Relaxed structures from a DFT study of an adlayer of CO on Si-terminated CoSi2(111)

They can include metastable forms and reference structures, such as a clean host or a free molecule. Learned potentials proposed many of the starting structures, and made any amorphous part.

A slab (C15Co36O15Si72), relaxed in rev-vdW-DF2 with the first 54 atoms held:
138
Lattice="11.3475 0 0 -5.6737 9.8272 0 0 0 27.5" pbc="T T F"
Si 0 2.184 6
Si 3.783 2.184 6
Si 7.565 2.184 6
Si -1.891 5.46 6
Si 1.891 5.46 6
Si 5.674 5.46 6
Si -3.782 8.735 6
Si 0 8.735 6
Si 3.783 8.735 6
Co 1.891 1.092 6.772
Co 5.674 1.092 6.772
Co 9.456 1.092 6.772
Co 0 4.368 6.772
Co 3.783 4.368 6.772
Co 7.565 4.368 6.772
Co -1.891 7.643 6.772
Co 1.891 7.643 6.772
Co 5.674 7.643 6.772
Si 0 0 7.544
Si 3.783 0 7.544
Si 7.565 0 7.544
Si -1.891 3.276 7.544
Si 1.891 3.276 7.544
Si 5.674 3.276 7.544
Si -3.783 6.552 7.544
Si 0 6.552 7.544
Si 3.783 6.552 7.544
Si 1.891 1.092 9.088
Si 5.674 1.092 9.088
Si 9.456 1.092 9.088
Si 0 4.368 9.088
Si 3.783 4.368 9.088
Si 7.565 4.368 9.088
Si -1.891 7.643 9.088
Si 1.891 7.643 9.088
Si 5.674 7.643 9.088
Co 0 0 9.861
Co 3.783 0 9.861
Co 7.565 0 9.861
Co -1.891 3.276 9.861
Co 1.891 3.276 9.861
Co 5.674 3.276 9.861
Co -3.783 6.552 9.861
Co 0 6.552 9.861
Co 3.783 6.552 9.861
Si 0 2.184 10.633
Si 3.783 2.184 10.633
Si 7.565 2.184 10.633
Si -1.891 5.46 10.633
Si 1.891 5.46 10.633
Si 5.674 5.46 10.633
Si -3.782 8.735 10.633
Si 0 8.735 10.633
Si 3.783 8.735 10.633
Si 7.568 0.014 12.171
Si -1.888 3.293 12.165
Si 1.889 3.265 12.165
Si 5.675 3.265 12.168
Si 0 6.542 12.158
Si 3.78 6.566 12.161
Si 7.536 6.576 12.165
Si -1.863 9.814 12.175
Si 5.675 9.799 12.167
Co -0.007 2.146 12.949
Co 5.65 5.452 12.947
Co 3.783 2.173 12.974
Co 7.583 2.214 12.985
Co -1.934 5.508 12.96
Co 1.904 5.46 12.964
Co -3.758 8.748 13.014
Co 0.033 8.697 12.993
Co 3.765 8.744 13.005
Si -0.026 4.371 13.598
Si 1.885 1.108 13.722
Si 5.697 1.077 13.681
Si 9.446 1.091 13.733
Si 3.77 4.36 13.707
Si 7.548 4.397 13.713
Si 5.67 7.646 13.688
Si 1.916 7.612 13.753
Si -1.871 7.665 13.754
Si -0.044 2.229 15.191
Si 3.773 2.162 15.209
Si 7.633 2.231 15.234
Si 1.884 5.411 15.213
Si -1.959 5.508 15.217
Si 5.612 5.518 15.185
Si 0.096 8.725 15.251
Si 3.747 8.731 15.265
Si -3.751 8.772 15.263
Co -0.144 4.35 15.855
Co 5.774 1.04 16.055
Co 5.674 7.632 16.086
Co 3.75 4.317 16.204
Co 7.489 4.491 16.193
Co 1.903 1.15 16.259
Co 9.425 1.114 16.263
Co -1.789 7.717 16.304
Co 1.974 7.545 16.351
Si 0.011 0.046 16.514
Si 5.651 3.277 16.451
Si 0.054 6.423 16.604
Si 3.854 0.097 16.721
Si 1.725 3.383 16.715
Si -3.764 6.66 16.717
Si -1.917 3.352 16.797
Si 3.926 6.473 16.84
Si 1.873 9.761 16.844
C 6.007 1.947 17.683
C 5.447 8.513 17.744
C 3.765 3.842 17.898
C 6.945 4.506 17.865
C -0.102 5.046 17.854
C 1.596 1.095 17.997
C 9.766 1.148 17.991
C -1.312 7.69 17.996
C 1.791 7.262 18.064
C 0.938 4.115 18.367
C 4.019 0.402 18.581
C -3.72 6.967 18.587
C -1.906 3.877 18.698
O -1.21 5.104 18.715
C 7.418 0.09 18.831
O 6.493 1.836 18.799
C 4.25 6.422 18.834
O 5.037 8.337 18.876
O 3.766 3.455 18.997
O 6.545 4.615 18.958
O 1.425 1.016 19.145
O 10.007 1.125 19.126
O -0.981 7.766 19.114
O 1.699 7.045 19.206
O 0.962 3.693 19.504
O 4.193 0.614 19.689
O 8.88 3.483 19.675
O -3.754 7.314 19.676
O 4.263 5.998 19.894
O 1.957 9.595 19.911

A slab (C15Co36O15Si72), relaxed in rev-vdW-DF2 with the first 54 atoms held:
138
Lattice="11.3475 0 0 -5.6737 9.8272 0 0 0 27.5" pbc="T T F"
Si 0 2.184 6
Si 3.783 2.184 6
Si 7.565 2.184 6
Si -1.891 5.46 6
Si 1.891 5.46 6
Si 5.674 5.46 6
Si -3.782 8.735 6
Si 0 8.735 6
Si 3.783 8.735 6
Co 1.891 1.092 6.772
Co 5.674 1.092 6.772
Co 9.456 1.092 6.772
Co 0 4.368 6.772
Co 3.783 4.368 6.772
Co 7.565 4.368 6.772
Co -1.891 7.643 6.772
Co 1.891 7.643 6.772
Co 5.674 7.643 6.772
Si 0 0 7.544
Si 3.783 0 7.544
Si 7.565 0 7.544
Si -1.891 3.276 7.544
Si 1.891 3.276 7.544
Si 5.674 3.276 7.544
Si -3.783 6.552 7.544
Si 0 6.552 7.544
Si 3.783 6.552 7.544
Si 1.891 1.092 9.088
Si 5.674 1.092 9.088
Si 9.456 1.092 9.088
Si 0 4.368 9.088
Si 3.783 4.368 9.088
Si 7.565 4.368 9.088
Si -1.891 7.643 9.088
Si 1.891 7.643 9.088
Si 5.674 7.643 9.088
Co 0 0 9.861
Co 3.783 0 9.861
Co 7.565 0 9.861
Co -1.891 3.276 9.861
Co 1.891 3.276 9.861
Co 5.674 3.276 9.861
Co -3.783 6.552 9.861
Co 0 6.552 9.861
Co 3.783 6.552 9.861
Si 0 2.184 10.633
Si 3.783 2.184 10.633
Si 7.565 2.184 10.633
Si -1.891 5.46 10.633
Si 1.891 5.46 10.633
Si 5.674 5.46 10.633
Si -3.782 8.735 10.633
Si 0 8.735 10.633
Si 3.783 8.735 10.633
Si 3.779 -0.001 12.164
Si 7.566 0.021 12.176
Si -1.882 3.26 12.17
Si 1.888 3.275 12.164
Si 5.675 3.297 12.176
Si -3.773 6.536 12.17
Si -0.003 6.551 12.164
Si 3.784 6.573 12.176
Si -5.664 9.812 12.17
Co 0.015 2.158 12.993
Co 3.777 2.193 12.954
Co 7.559 2.209 12.983
Co -1.876 5.433 12.993
Co 1.886 5.469 12.954
Co 5.668 5.484 12.983
Co -3.767 8.709 12.993
Co -0.005 8.745 12.954
Co 3.777 8.76 12.983
Si 1.9 1.044 13.708
Si 5.682 1.108 13.699
Si 9.451 1.124 13.746
Si 0.009 4.32 13.708
Si 3.79 4.384 13.699
Si 7.56 4.4 13.745
Si -1.882 7.596 13.708
Si 1.899 7.66 13.698
Si 5.669 7.675 13.745
Si 3.726 2.175 15.178
Si 1.834 5.452 15.178
Si -0.057 8.727 15.178
Si 0.03 2.055 15.283
Si 7.605 2.264 15.258
Si -1.861 5.331 15.282
Si 5.714 5.54 15.258
Si -3.752 8.607 15.282
Si 3.822 8.816 15.258
Co 1.966 0.941 16.146
Co 5.64 1.119 16.133
Co 0.075 4.216 16.146
Co 3.748 4.395 16.133
Co -1.816 7.492 16.146
Co 1.857 7.67 16.133
Co 9.458 1.128 16.203
Co 7.567 4.404 16.202
Co 5.676 7.68 16.202
Si 7.513 0.016 16.518
Si 5.622 3.291 16.517
Si 3.73 6.567 16.517
Si 1.95 3.188 16.597
Si 0.059 6.463 16.597
Si -1.832 9.739 16.597
C -0.87 2.702 17.093
C -2.761 5.979 17.094
C -4.653 9.255 17.093
Si 11.026 0.535 17.565
Si 9.136 3.811 17.563
Si 7.242 7.086 17.565
C 8.557 0.734 17.868
C 5.602 1.158 17.903
C 2.248 1.843 17.889
C 6.666 4.011 17.866
C 3.711 4.434 17.902
C 0.357 5.119 17.889
C 4.773 7.287 17.867
C 1.819 7.709 17.902
C -1.535 8.394 17.889
O -0.171 2.107 18.206
O -2.063 5.382 18.207
O -3.954 8.658 18.206
O 2.534 1.562 19.003
O 0.643 4.837 19.004
O -1.249 8.113 19.004
O 8.561 0.994 19.056
O 5.611 1.183 19.064
O 6.669 4.272 19.053
O 3.72 4.46 19.064
O 4.776 7.549 19.054
O 1.828 7.734 19.064
C 9.091 3.245 19.579
C 7.195 6.52 19.577
C 5.306 9.797 19.578
O 9.269 3.245 20.698
O 7.373 6.521 20.695
O 5.483 9.799 20.697

A slab (C15Co36O15Si72), relaxed in rev-vdW-DF2 with the first 54 atoms held:
138
Lattice="11.3475 0 0 -5.6737 9.8272 0 0 0 27.5" pbc="T T F"
Si 0 2.184 6
Si 3.783 2.184 6
Si 7.565 2.184 6
Si -1.891 5.46 6
Si 1.891 5.46 6
Si 5.674 5.46 6
Si -3.782 8.735 6
Si 0 8.735 6
Si 3.783 8.735 6
Co 1.891 1.092 6.772
Co 5.674 1.092 6.772
Co 9.456 1.092 6.772
Co 0 4.368 6.772
Co 3.783 4.368 6.772
Co 7.565 4.368 6.772
Co -1.891 7.643 6.772
Co 1.891 7.643 6.772
Co 5.674 7.643 6.772
Si 0 0 7.544
Si 3.783 0 7.544
Si 7.565 0 7.544
Si -1.891 3.276 7.544
Si 1.891 3.276 7.544
Si 5.674 3.276 7.544
Si -3.783 6.552 7.544
Si 0 6.552 7.544
Si 3.783 6.552 7.544
Si 1.891 1.092 9.088
Si 5.674 1.092 9.088
Si 9.456 1.092 9.088
Si 0 4.368 9.088
Si 3.783 4.368 9.088
Si 7.565 4.368 9.088
Si -1.891 7.643 9.088
Si 1.891 7.643 9.088
Si 5.674 7.643 9.088
Co 0 0 9.861
Co 3.783 0 9.861
Co 7.565 0 9.861
Co -1.891 3.276 9.861
Co 1.891 3.276 9.861
Co 5.674 3.276 9.861
Co -3.783 6.552 9.861
Co 0 6.552 9.861
Co 3.783 6.552 9.861
Si 0 2.184 10.633
Si 3.783 2.184 10.633
Si 7.565 2.184 10.633
Si -1.891 5.46 10.633
Si 1.891 5.46 10.633
Si 5.674 5.46 10.633
Si -3.782 8.735 10.633
Si 0 8.735 10.633
Si 3.783 8.735 10.633
Si 7.582 0.019 12.152
Si 11.336 0.018 12.16
Si -1.872 3.286 12.154
Si 1.891 3.263 12.16
Si 5.68 3.251 12.157
Si 0.015 6.529 12.155
Si 3.773 6.546 12.163
Si 7.559 6.556 12.169
Si -1.863 9.817 12.163
Co 0.051 8.709 12.947
Co -3.793 8.767 12.942
Co -0.002 2.194 13.04
Co 3.785 2.167 12.998
Co 7.596 2.21 12.991
Co 1.888 5.431 13.032
Co 5.652 5.425 12.957
Co -1.889 5.469 12.987
Co 3.772 8.75 12.983
Si 5.674 7.637 13.647
Si 1.89 1.106 13.714
Si 5.699 1.076 13.67
Si 9.455 1.087 13.725
Si 3.777 4.335 13.708
Si -0.023 4.378 13.733
Si 7.562 4.389 13.702
Si 1.917 7.617 13.713
Si -1.888 7.681 13.653
Si 3.796 2.118 15.242
Si 7.615 2.19 15.214
Si -1.929 5.531 15.216
Si 5.614 5.489 15.18
Si 3.748 8.713 15.221
Si -3.772 8.787 15.173
Si 0.084 8.758 15.172
Si -0.029 2.249 15.277
Si 1.942 5.396 15.267
Co 5.655 7.601 16.035
Co -1.874 7.802 16.05
Co 5.79 1.03 16.083
Co 7.51 4.51 16.23
Co 1.884 1.117 16.299
Co 9.438 1.101 16.299
Co 3.73 4.267 16.312
Co -0.134 4.39 16.331
Co 2.013 7.52 16.29
Si 5.679 3.265 16.487
Si 0.006 6.585 16.491
Si -5.667 9.82 16.513
Si -3.746 6.713 16.653
Si 3.852 0.069 16.763
Si 1.785 3.291 16.802
Si 9.328 3.291 16.793
Si 1.876 9.72 16.823
Si 3.945 6.444 16.867
C 6.071 1.911 17.704
C -0.997 7.617 17.682
C 5.509 8.4 17.701
C 6.993 4.626 17.904
C 1.626 0.749 18.002
C 9.856 0.974 18.005
C 4.015 3.843 17.99
C -0.351 4.955 17.996
C 1.772 7.13 17.977
C -3.502 7.095 18.47
C 4.128 0.134 18.712
C 1.509 3.328 18.667
C 9.027 3.289 18.673
O 6.58 1.817 18.808
O -0.779 8.116 18.78
C 1.796 9.755 18.797
C 4.27 6.502 18.871
O 5.173 8.207 18.868
O 6.615 4.761 19.006
O 1.505 0.545 19.148
O 10.116 0.943 19.146
O 4.102 3.53 19.114
O -0.587 5.203 19.119
O 1.633 6.808 19.092
O -3.361 7.443 19.555
O 4.224 0.649 19.735
O 1.274 3.285 19.787
O 8.864 3.317 19.803
O 4.16 6.098 19.939
O 2.014 9.421 19.872

A slab (C15Co36O15Si72), relaxed in rev-vdW-DF2 with the first 54 atoms held:
138
Lattice="11.3475 0 0 -5.6737 9.8272 0 0 0 27.5" pbc="T T F"
Si 0 2.184 6
Si 3.783 2.184 6
Si 7.565 2.184 6
Si -1.891 5.46 6
Si 1.891 5.46 6
Si 5.674 5.46 6
Si -3.782 8.735 6
Si 0 8.735 6
Si 3.783 8.735 6
Co 1.891 1.092 6.772
Co 5.674 1.092 6.772
Co 9.456 1.092 6.772
Co 0 4.368 6.772
Co 3.783 4.368 6.772
Co 7.565 4.368 6.772
Co -1.891 7.643 6.772
Co 1.891 7.643 6.772
Co 5.674 7.643 6.772
Si 0 0 7.544
Si 3.783 0 7.544
Si 7.565 0 7.544
Si -1.891 3.276 7.544
Si 1.891 3.276 7.544
Si 5.674 3.276 7.544
Si -3.783 6.552 7.544
Si 0 6.552 7.544
Si 3.783 6.552 7.544
Si 1.891 1.092 9.088
Si 5.674 1.092 9.088
Si 9.456 1.092 9.088
Si 0 4.368 9.088
Si 3.783 4.368 9.088
Si 7.565 4.368 9.088
Si -1.891 7.643 9.088
Si 1.891 7.643 9.088
Si 5.674 7.643 9.088
Co 0 0 9.861
Co 3.783 0 9.861
Co 7.565 0 9.861
Co -1.891 3.276 9.861
Co 1.891 3.276 9.861
Co 5.674 3.276 9.861
Co -3.783 6.552 9.861
Co 0 6.552 9.861
Co 3.783 6.552 9.861
Si 0 2.184 10.633
Si 3.783 2.184 10.633
Si 7.565 2.184 10.633
Si -1.891 5.46 10.633
Si 1.891 5.46 10.633
Si 5.674 5.46 10.633
Si -3.782 8.735 10.633
Si 0 8.735 10.633
Si 3.783 8.735 10.633
Si 7.567 0.021 12.176
Si -1.881 3.26 12.17
Si 1.889 3.275 12.164
Si 5.676 3.296 12.176
Si -3.772 6.536 12.17
Si -0.002 6.55 12.164
Si 3.785 6.572 12.176
Si -5.664 9.812 12.17
Si -1.894 9.826 12.164
Co 0.016 2.157 12.993
Co 3.778 2.193 12.955
Co 7.56 2.208 12.983
Co -1.875 5.433 12.993
Co 1.887 5.468 12.954
Co 5.669 5.484 12.983
Co -3.766 8.709 12.993
Co -0.004 8.744 12.954
Co 3.778 8.76 12.983
Si 1.901 1.044 13.708
Si 5.683 1.108 13.699
Si 9.453 1.123 13.745
Si 0.01 4.32 13.708
Si 3.792 4.384 13.699
Si 7.561 4.399 13.745
Si -1.881 7.595 13.708
Si 1.9 7.659 13.699
Si 5.67 7.675 13.745
Si 3.728 2.175 15.178
Si 1.837 5.45 15.178
Si -0.055 8.726 15.178
Si 0.033 2.055 15.283
Si 7.607 2.264 15.257
Si -1.859 5.331 15.282
Si 5.716 5.539 15.257
Si -3.75 8.607 15.282
Si 3.825 8.816 15.258
Co 1.969 0.941 16.147
Co 5.643 1.117 16.133
Co 0.078 4.217 16.146
Co 3.752 4.393 16.133
Co -1.814 7.492 16.146
Co 1.86 7.67 16.133
Co 9.461 1.128 16.202
Co 7.569 4.403 16.201
Co 5.678 7.678 16.201
Si 7.516 0.015 16.517
Si 5.624 3.29 16.517
Si 3.733 6.566 16.517
Si 1.953 3.188 16.598
Si 0.061 6.464 16.596
Si -1.83 9.739 16.597
C -0.866 2.703 17.093
C -2.758 5.977 17.091
C -4.65 9.253 17.092
Si 11.031 0.535 17.563
Si 9.138 3.809 17.561
Si 7.247 7.086 17.561
C 8.559 0.733 17.868
C 5.606 1.156 17.902
C 2.251 1.844 17.89
C 6.667 4.009 17.867
C 3.715 4.433 17.903
C 0.359 5.122 17.89
C 4.776 7.286 17.866
C 1.824 7.709 17.902
C -1.532 8.395 17.889
O -0.169 2.107 18.207
O -2.062 5.38 18.206
O -3.953 8.657 18.206
O 2.538 1.563 19.004
O 0.646 4.84 19.004
O -1.245 8.113 19.003
O 8.562 0.992 19.055
O 5.616 1.181 19.064
O 6.67 4.27 19.054
O 3.725 4.457 19.064
O 4.778 7.549 19.053
O 1.834 7.733 19.064
C 9.096 3.245 19.579
C 7.208 6.522 19.578
C 5.309 9.797 19.578
O 9.272 3.25 20.697
O 7.386 6.526 20.696
O 5.484 9.8 20.697

A slab (C16Co36O16Si72), relaxed in rev-vdW-DF2 with the first 54 atoms held:
140
Lattice="11.3475 0 0 -5.6737 9.8272 0 0 0 27.5" pbc="T T F"
Si 0 2.184 6
Si 3.783 2.184 6
Si 7.565 2.184 6
Si -1.891 5.46 6
Si 1.891 5.46 6
Si 5.674 5.46 6
Si -3.782 8.735 6
Si 0 8.735 6
Si 3.783 8.735 6
Co 1.891 1.092 6.772
Co 5.674 1.092 6.772
Co 9.456 1.092 6.772
Co 0 4.368 6.772
Co 3.783 4.368 6.772
Co 7.565 4.368 6.772
Co -1.891 7.643 6.772
Co 1.891 7.643 6.772
Co 5.674 7.643 6.772
Si 0 0 7.544
Si 3.783 0 7.544
Si 7.565 0 7.544
Si -1.891 3.276 7.544
Si 1.891 3.276 7.544
Si 5.674 3.276 7.544
Si -3.783 6.552 7.544
Si 0 6.552 7.544
Si 3.783 6.552 7.544
Si 1.891 1.092 9.088
Si 5.674 1.092 9.088
Si 9.456 1.092 9.088
Si 0 4.368 9.088
Si 3.783 4.368 9.088
Si 7.565 4.368 9.088
Si -1.891 7.643 9.088
Si 1.891 7.643 9.088
Si 5.674 7.643 9.088
Co 0 0 9.861
Co 3.783 0 9.861
Co 7.565 0 9.861
Co -1.891 3.276 9.861
Co 1.891 3.276 9.861
Co 5.674 3.276 9.861
Co -3.783 6.552 9.861
Co 0 6.552 9.861
Co 3.783 6.552 9.861
Si 0 2.184 10.633
Si 3.783 2.184 10.633
Si 7.565 2.184 10.633
Si -1.891 5.46 10.633
Si 1.891 5.46 10.633
Si 5.674 5.46 10.633
Si -3.782 8.735 10.633
Si 0 8.735 10.633
Si 3.783 8.735 10.633
Si 3.778 0.001 12.173
Si 7.569 0.009 12.164
Si -1.865 3.251 12.171
Si 1.898 3.257 12.178
Si 5.666 3.261 12.18
Si 0.034 6.566 12.17
Si 3.783 6.575 12.17
Si 7.552 6.561 12.172
Si 5.677 9.806 12.174
Co -1.866 5.468 12.902
Co 0.034 2.135 13.02
Co 3.772 2.168 13.013
Co 7.573 2.181 12.957
Co 1.916 5.455 12.969
Co 5.636 5.452 12.952
Co -3.774 8.739 13.019
Co 0.006 8.759 12.954
Co 3.762 8.755 12.978
Si 0.003 4.338 13.644
Si 7.574 4.394 13.636
Si 5.704 1.115 13.737
Si 9.453 1.108 13.741
Si 3.783 4.357 13.747
Si -1.878 7.61 13.694
Si 1.897 7.642 13.725
Si 5.655 7.648 13.702
Si 1.9 1.044 13.822
Si 7.642 2.3 15.239
Si -1.843 5.41 15.189
Si 1.821 5.379 15.219
Si 5.637 5.482 15.214
Si -0.01 8.726 15.174
Si 0.021 2.047 15.307
Si 3.769 2.184 15.265
Si -3.788 8.63 15.313
Si 3.798 8.816 15.254
Co -0.022 4.223 15.93
Co 7.591 4.505 15.912
Co -1.775 7.582 16.113
Co 5.585 7.599 16.069
Co 5.695 1.161 16.191
Co 9.475 1.156 16.225
Co 1.8 7.625 16.173
Co 3.758 4.299 16.273
Co 1.943 1.033 16.394
Si 7.559 0.007 16.536
Si 3.664 6.496 16.5
Si -1.799 9.777 16.569
Si 1.818 3.272 16.729
Si 5.783 3.352 16.664
Si 0.022 6.353 16.663
C -2.736 6.056 16.891
C -1.122 2.86 17.108
C -4.854 8.915 17.162
Si -0.101 0.667 17.508
Si 6.991 6.644 17.47
Si 8.81 3.867 17.796
C 4.586 7.311 17.842
C -1.617 8.364 17.84
C 8.662 0.723 17.893
C 6.941 4.149 17.864
C 1.809 7.885 17.922
C 5.72 1.096 17.951
C 3.898 4.377 18.021
C 2.597 0.979 18.056
O -2.097 5.475 18.093
O -0.349 2.286 18.206
O -4.185 8.239 18.188
O 6.568 5.362 18.514
C -0.075 6.016 18.525
C 1.345 3.323 18.581
O 4.637 7.737 18.954
O -1.415 8.177 18.993
O 8.684 0.928 19.076
O 5.745 1.065 19.112
O 1.844 7.989 19.082
O 2.858 1.054 19.195
O 3.971 4.433 19.179
C 0.052 0.223 19.612
O 0.098 5.776 19.634
O 1.379 3.544 19.711
C 9.024 3.464 19.833
O 11.278 0.057 20.724
O 8.72 3.265 20.907
O -2.953 6.431 21.229
C -3.507 7.417 21.315

A slab (C16Co36O16Si72), relaxed in rev-vdW-DF2 with the first 54 atoms held:
140
Lattice="11.3475 0 0 -5.6737 9.8272 0 0 0 27.5" pbc="T T F"
Si 0 2.184 6
Si 3.783 2.184 6
Si 7.565 2.184 6
Si -1.891 5.46 6
Si 1.891 5.46 6
Si 5.674 5.46 6
Si -3.782 8.735 6
Si 0 8.735 6
Si 3.783 8.735 6
Co 1.891 1.092 6.772
Co 5.674 1.092 6.772
Co 9.456 1.092 6.772
Co 0 4.368 6.772
Co 3.783 4.368 6.772
Co 7.565 4.368 6.772
Co -1.891 7.643 6.772
Co 1.891 7.643 6.772
Co 5.674 7.643 6.772
Si 0 0 7.544
Si 3.783 0 7.544
Si 7.565 0 7.544
Si -1.891 3.276 7.544
Si 1.891 3.276 7.544
Si 5.674 3.276 7.544
Si -3.783 6.552 7.544
Si 0 6.552 7.544
Si 3.783 6.552 7.544
Si 1.891 1.092 9.088
Si 5.674 1.092 9.088
Si 9.456 1.092 9.088
Si 0 4.368 9.088
Si 3.783 4.368 9.088
Si 7.565 4.368 9.088
Si -1.891 7.643 9.088
Si 1.891 7.643 9.088
Si 5.674 7.643 9.088
Co 0 0 9.861
Co 3.783 0 9.861
Co 7.565 0 9.861
Co -1.891 3.276 9.861
Co 1.891 3.276 9.861
Co 5.674 3.276 9.861
Co -3.783 6.552 9.861
Co 0 6.552 9.861
Co 3.783 6.552 9.861
Si 0 2.184 10.633
Si 3.783 2.184 10.633
Si 7.565 2.184 10.633
Si -1.891 5.46 10.633
Si 1.891 5.46 10.633
Si 5.674 5.46 10.633
Si -3.782 8.735 10.633
Si 0 8.735 10.633
Si 3.783 8.735 10.633
Si 7.569 0.016 12.169
Si -1.872 3.258 12.169
Si 1.896 3.274 12.17
Si 5.674 3.28 12.17
Si 0.002 6.544 12.169
Si 3.789 6.567 12.171
Si 7.554 6.558 12.173
Si -1.893 9.825 12.168
Si 5.678 9.809 12.171
Co 0.002 8.738 12.948
Co 0.036 2.151 13.001
Co 3.778 2.185 12.975
Co 7.569 2.204 12.972
Co -1.899 5.448 12.962
Co 1.902 5.467 12.962
Co 5.658 5.459 12.97
Co -3.773 8.739 13.024
Co 3.771 8.747 12.977
Si 5.694 1.1 13.686
Si 9.463 1.114 13.722
Si -0.004 4.342 13.667
Si 3.785 4.379 13.713
Si 7.559 4.395 13.727
Si -1.88 7.603 13.698
Si 1.897 7.646 13.711
Si 5.668 7.653 13.718
Si 1.912 1.057 13.761
Si 3.758 2.187 15.203
Si 7.628 2.264 15.237
Si -1.902 5.372 15.25
Si 1.828 5.419 15.204
Si 5.697 5.51 15.234
Si -0.03 8.682 15.168
Si 3.808 8.798 15.235
Si 0.047 2.062 15.272
Si -3.762 8.633 15.289
Co 0.004 4.263 15.964
Co 5.676 1.104 16.104
Co -1.817 7.53 16.142
Co 5.635 7.639 16.131
Co 9.484 1.115 16.173
Co 3.742 4.359 16.19
Co 7.552 4.406 16.186
Co 1.819 7.636 16.172
Co 1.997 1.067 16.333
Si 7.546 0.004 16.503
Si 5.639 3.272 16.536
Si 3.694 6.544 16.516
Si -1.79 9.75 16.543
Si 1.862 3.298 16.681
Si 0.027 6.388 16.667
C -0.88 2.73 16.998
C -4.712 9.163 17.03
C -2.77 6.023 17.054
Si -0.248 0.58 17.513
Si -2.173 3.858 17.486
Si 7.137 6.981 17.531
C 8.61 0.757 17.835
C 4.717 7.353 17.814
C 5.698 1.099 17.872
C 6.75 3.936 17.866
C 3.951 4.486 17.93
C 1.871 7.88 17.92
C -1.591 8.411 17.854
C 2.593 1.125 18.013
O -0.197 2.175 18.16
O -2.074 5.415 18.186
O -4.032 8.561 18.15
C 1.52 3.471 18.531
C -0.023 6.077 18.537
O 8.606 1.038 19.015
O 5.728 1.103 19.035
O 4.703 7.737 18.97
O -1.387 8.208 19.008
O 2.864 1.182 19.146
O 6.817 4.112 19.072
O 4.089 4.605 19.084
O 1.939 8.009 19.076
C 11.146 0.023 19.524
C 9.199 3.27 19.531
C 7.037 6.422 19.52
O 1.487 3.699 19.657
O 0.176 5.875 19.651
O 9.382 3.264 20.65
O 7.128 6.463 20.648
O 5.568 9.816 20.654

A slab (C16Co36O16Si72), relaxed in rev-vdW-DF2 with the first 54 atoms held:
140
Lattice="11.3475 0 0 -5.6737 9.8272 0 0 0 27.5" pbc="T T F"
Si 0 2.184 6
Si 3.783 2.184 6
Si 7.565 2.184 6
Si -1.891 5.46 6
Si 1.891 5.46 6
Si 5.674 5.46 6
Si -3.782 8.735 6
Si 0 8.735 6
Si 3.783 8.735 6
Co 1.891 1.092 6.772
Co 5.674 1.092 6.772
Co 9.456 1.092 6.772
Co 0 4.368 6.772
Co 3.783 4.368 6.772
Co 7.565 4.368 6.772
Co -1.891 7.643 6.772
Co 1.891 7.643 6.772
Co 5.674 7.643 6.772
Si 0 0 7.544
Si 3.783 0 7.544
Si 7.565 0 7.544
Si -1.891 3.276 7.544
Si 1.891 3.276 7.544
Si 5.674 3.276 7.544
Si -3.783 6.552 7.544
Si 0 6.552 7.544
Si 3.783 6.552 7.544
Si 1.891 1.092 9.088
Si 5.674 1.092 9.088
Si 9.456 1.092 9.088
Si 0 4.368 9.088
Si 3.783 4.368 9.088
Si 7.565 4.368 9.088
Si -1.891 7.643 9.088
Si 1.891 7.643 9.088
Si 5.674 7.643 9.088
Co 0 0 9.861
Co 3.783 0 9.861
Co 7.565 0 9.861
Co -1.891 3.276 9.861
Co 1.891 3.276 9.861
Co 5.674 3.276 9.861
Co -3.783 6.552 9.861
Co 0 6.552 9.861
Co 3.783 6.552 9.861
Si 0 2.184 10.633
Si 3.783 2.184 10.633
Si 7.565 2.184 10.633
Si -1.891 5.46 10.633
Si 1.891 5.46 10.633
Si 5.674 5.46 10.633
Si -3.782 8.735 10.633
Si 0 8.735 10.633
Si 3.783 8.735 10.633
Si 3.785 0.011 12.172
Si 7.57 0.02 12.168
Si -1.875 3.27 12.167
Si 1.89 3.284 12.175
Si 5.664 3.296 12.165
Si 0.009 6.536 12.175
Si 3.784 6.549 12.179
Si 7.553 6.548 12.175
Si 5.674 9.802 12.175
Co 7.555 2.225 12.947
Co 0.012 8.736 12.937
Co 0.028 2.155 12.972
Co 3.773 2.211 12.966
Co -1.889 5.446 12.979
Co 1.895 5.457 13.002
Co 5.659 5.46 12.995
Co -3.776 8.735 12.991
Co 3.766 8.729 12.965
Si 5.686 1.107 13.667
Si 9.448 1.104 13.663
Si -0.003 4.324 13.717
Si 7.557 4.406 13.741
Si -1.874 7.608 13.669
Si 1.901 7.637 13.734
Si 5.665 7.653 13.744
Si 1.908 1.057 13.75
Si 3.788 4.4 13.771
Si 0.027 2.058 15.245
Si 3.759 2.227 15.191
Si 7.605 2.294 15.211
Si -3.742 8.604 15.244
Si -0.026 8.674 15.155
Si 3.796 8.752 15.24
Si -1.898 5.373 15.273
Si 1.852 5.43 15.28
Si 5.711 5.524 15.298
Co 9.419 1.1 16.015
Co -0.009 4.24 16.036
Co 5.645 1.134 16.061
Co -1.795 7.525 16.093
Co 5.658 7.642 16.095
Co 2.021 1.076 16.241
Co 7.599 4.408 16.223
Co 1.83 7.628 16.214
Co 3.742 4.402 16.29
Si 7.5 0.004 16.411
Si 5.663 3.308 16.529
Si -1.798 9.746 16.477
Si 1.862 3.276 16.682
Si 0.024 6.381 16.706
Si 3.762 6.627 16.718
C -4.644 9.218 16.904
C -0.913 2.505 16.994
C -2.814 6.082 17.061
Si 10.825 0.213 17.423
Si -1.964 3.925 17.451
C 8.465 0.827 17.747
Si 7.076 6.999 17.691
C 5.614 1.112 17.834
C -1.616 8.446 17.816
C 6.888 3.784 17.889
C 1.798 7.935 17.947
C 2.49 1.155 17.964
C 3.989 4.12 18.017
O -0.266 1.823 18.075
O -3.984 8.64 18.052
O -2.104 5.487 18.182
C 4.717 7.311 18.179
C 1.398 3.443 18.505
C -0.111 6.115 18.594
C 4.683 8.71 18.749
O 8.462 1.227 18.871
O 5.623 1.086 18.993
O -1.377 8.236 18.957
O 2.739 1.163 19.096
O 7.028 3.665 19.07
O 1.787 8.117 19.096
O 4.081 3.884 19.152
O 5.048 6.397 19.205
C 6.45 6.376 19.407
C -1.848 3.366 19.514
O 1.271 3.651 19.625
O 0.108 5.912 19.701
O 4.663 8.934 19.94
O 6.94 6.054 20.442
O -1.711 3.247 20.63
